Relaxed point defects in Ti3MoC3 (Cmcm)

Each is one defect in a periodic cell, named by the atoms that it adds and removes. Nearby atoms may have rearranged, and its site needn't be the most stable one. Unless it was free, the lattice is the bulk crystal's, which may come from another functional.

Cl in place of one C atom (C35ClMo12Ti36), relaxed in r2SCAN:
84
Lattice="0 8.4305 4.3205 -8.6499 0 4.3205 4.325 -4.2152 8.641" pbc="T T T"
Ti -0.012 0.998 1.084
Ti -0.003 -1.017 3.244
Ti -2.062 1.073 3.238
C -0.002 1.11 3.239
C -2.167 3.157 3.239
Mo -0.01 3.304 3.236
Ti -2.06 -1.076 5.397
C -0.001 -1.117 5.401
Ti 2.057 -1.081 5.405
Mo -4.303 0.86 5.401
C -6.482 1.002 5.4
C -2.157 1.043 5.392
Ti -0.001 1.008 5.396
Ti -6.346 2.965 5.406
C -4.305 3.083 5.401
Ti -2.239 3.121 5.394
Mo -0.009 5.105 5.434
Ti -4.162 5.21 5.404
C -2.13 5.255 5.399
C -0.001 7.31 5.407
Ti -2.059 7.359 5.402
Ti -2.058 1.081 7.543
C -0.002 1.117 7.545
Ti 2.049 1.075 7.545
Ti 2.256 -3.139 7.565
C -6.491 -1.056 7.565
C 2.151 -1.053 7.558
C -2.162 -1.046 7.558
Ti 0 -1.012 7.551
Mo -4.326 -0.882 7.563
Ti -6.593 1.063 7.581
C -6.49 3.171 7.553
Ti -4.315 3.193 7.57
C -2.156 3.161 7.563
C 2.162 3.164 7.565
Mo -0.001 3.332 7.551
C -4.314 5.324 7.575
Ti -2.244 5.292 7.577
C -6.484 7.378 7.552
C -2.161 7.376 7.557
Mo -4.324 7.532 7.58
Ti -6.363 5.294 7.737
Mo 0.01 -3.277 9.732
C 2.159 -3.171 9.719
C -2.175 -3.116 9.723
Ti -2.063 -1.061 9.7
C -0.006 -1.109 9.711
Ti 2.043 -1.09 9.715
Mo -4.339 0.888 9.694
Ti 0.012 1.015 9.699
C 2.117 1.046 9.71
C -6.491 1.053 9.72
C -2.162 1.063 9.683
Ti -6.379 3.127 9.738
C -4.321 3.098 9.726
Ti -2.26 3.155 9.701
Ti 2.243 3.169 9.721
Mo 0.002 5.111 9.731
Ti -4.303 5.228 9.74
C -2.163 5.271 9.728
C 2.155 5.271 9.726
Ti -6.592 7.349 9.748
C -6.466 5.261 9.757
Ti -2.042 1.089 11.705
C -4.333 -3.098 11.887
Ti -2.272 -3.133 11.879
C -2.172 -1.032 11.894
Ti 0.006 -1.019 11.873
Mo -4.338 -0.909 11.861
C 0.004 1.112 11.87
Ti 2.068 1.073 11.878
Ti -4.324 3.213 11.888
C -2.159 3.17 11.895
C 2.159 3.165 11.886
Mo 0 3.316 11.864
Ti -6.385 5.293 11.894
C -4.326 5.336 11.887
Ti -2.265 5.313 11.87
Cl -2.166 1.036 14.041
C -4.338 3.106 14.044
Ti -2.259 3.33 14.039
Ti -4.344 5.265 14.044
Mo -4.534 0.882 14.052
Ti -4.33 3.211 16.199
